Relaxed crystal structures

CaLaGa3O7 (Cmm2), relaxed in r2SCAN:
{"group": "Cmm2", "cell": {"a": 11.117, "b": 11.372, "c": 5.267}, "sites": [["Ca", "4d", 0.1589, 0, 0], ["La", "4e", 0, 0.3357, 0.0256], ["Ga", "4c", 0.25, 0.25, 0.5288], ["Ga", "4d", 0.3514, 0, 0.5524], ["Ga", "4e", 0, 0.14, 0.4822], ["O", "2a", 0, 0, 0.3125], ["O", "2b", 0, 0.5, 0.7105], ["O", "4d", 0.3608, 0, 0.2108], ["O", "4e", 0, 0.1399, 0.8239], ["O", "8f", 0.124, 0.2179, 0.3166], ["O", "8f", 0.2139, 0.3756, 0.733]]}

LaMgGa3O7 (Cmm2), relaxed in r2SCAN:
{"group": "Cmm2", "cell": {"a": 10.905, "b": 11.414, "c": 5.186}, "sites": [["Mg", "4d", 0.1367, 0, 0], ["La", "4e", 0, 0.3408, 0.1009], ["Ga", "4c", 0.25, 0.25, 0.6127], ["Ga", "4d", 0.3463, 0, 0.6208], ["Ga", "4e", 0, 0.1353, 0.5293], ["O", "2a", 0, 0, 0.3318], ["O", "2b", 0, 0.5, 0.777], ["O", "4d", 0.3646, 0, 0.2771], ["O", "4e", 0, 0.1225, 0.8778], ["O", "8f", 0.1219, 0.2281, 0.3943], ["O", "8f", 0.2292, 0.3821, 0.8101]]}

LaMgAl3O7 (Cmm2), relaxed in r2SCAN:
{"group": "Cmm2", "cell": {"a": 10.57, "b": 11.184, "c": 5.05}, "sites": [["Mg", "4d", 0.1457, 0, 0], ["La", "4e", 0, 0.3373, 0.0659], ["Al", "4c", 0.25, 0.25, 0.5789], ["Al", "4d", 0.3452, 0, 0.5949], ["Al", "4e", 0, 0.1352, 0.5079], ["O", "2a", 0, 0, 0.3313], ["O", "2b", 0, 0.5, 0.722], ["O", "4d", 0.3502, 0, 0.2519], ["O", "4e", 0, 0.1253, 0.8522], ["O", "8f", 0.1221, 0.2218, 0.3752], ["O", "8f", 0.223, 0.3791, 0.7691]]}
